Relaxed crystal structures

Sc(CH3PO3)F·H2O (P212121), relaxed in r2SCAN:
{"group": "P2_12_12_1", "cell": {"a": 7.525, "b": 8.114, "c": 8.714}, "sites": [["Sc", "4a", 0.135, 0.2456, 0.4894], ["H", "4a", 0.0401, 0.0195, 0.2475], ["H", "4a", 0.0461, 0.1942, 0.9348], ["H", "4a", 0.1705, 0.3201, 0.0634], ["H", "4a", 0.2234, 0.778, 0.4064], ["H", "4a", 0.2462, 0.0364, 0.2286], ["C", "4a", 0.1549, 0.2824, 0.944], ["P", "4a", 0.1125, 0.4587, 0.8271], ["O", "4a", 0.0603, 0.0405, 0.6166], ["O", "4a", 0.087, 0.4051, 0.6609], ["O", "4a", 0.1439, 0.0745, 0.2887], ["O", "4a", 0.2283, 0.4239, 0.3417], ["F", "4a", 0.1181, 0.7889, 0.0781]]}

K2PO3F (Pnma), relaxed in r2SCAN:
{"group": "Pnma", "cell": {"a": 7.554, "b": 5.935, "c": 10.075}, "sites": [["K", "4c", 0.0121, 0.25, 0.2196], ["K", "4c", 0.1724, 0.25, 0.5734], ["P", "4c", 0.2366, 0.25, 0.9118], ["O", "4c", 0.3205, 0.25, 0.048], ["O", "8d", 0.2381, 0.5356, 0.334], ["F", "4c", 0.0232, 0.25, 0.9443]]}

Rb2PO3F (Pnma), relaxed in r2SCAN:
{"group": "Pnma", "cell": {"a": 7.898, "b": 6.116, "c": 10.511}, "sites": [["Rb", "4c", 0.0037, 0.25, 0.2158], ["Rb", "4c", 0.1713, 0.25, 0.5796], ["P", "4c", 0.2421, 0.25, 0.9158], ["O", "4c", 0.3068, 0.25, 0.0511], ["O", "8d", 0.2251, 0.5417, 0.343], ["F", "4c", 0.0346, 0.25, 0.933]]}

Ag2PO3F (C2/c), relaxed in r2SCAN:
{"group": "C2/c", "cell": {"a": 9.35, "b": 5.446, "c": 14.825, "beta": 84.83}, "sites": [["Ag", "4a", 0, 0, 0], ["Ag", "4e", 0, 0.0336, 0.25], ["Ag", "8f", 0.1255, 0.4466, 0.6768], ["P", "8f", 0.1947, 0.4506, 0.883], ["O", "8f", 0.0802, 0.2547, 0.8751], ["O", "8f", 0.1539, 0.1491, 0.1146], ["O", "8f", 0.1839, 0.3364, 0.3176], ["F", "8f", 0.1571, 0.4339, 0.4805]]}

KPF6 (Fm-3m), relaxed in r2SCAN:
{"group": "Fm-3m", "cell": {"a": 8.5}, "sites": [["K", "4a", 0, 0, 0], ["P", "4b", 0.5, 0.5, 0.5], ["F", "24e", 0.3099, 0, 0]]}
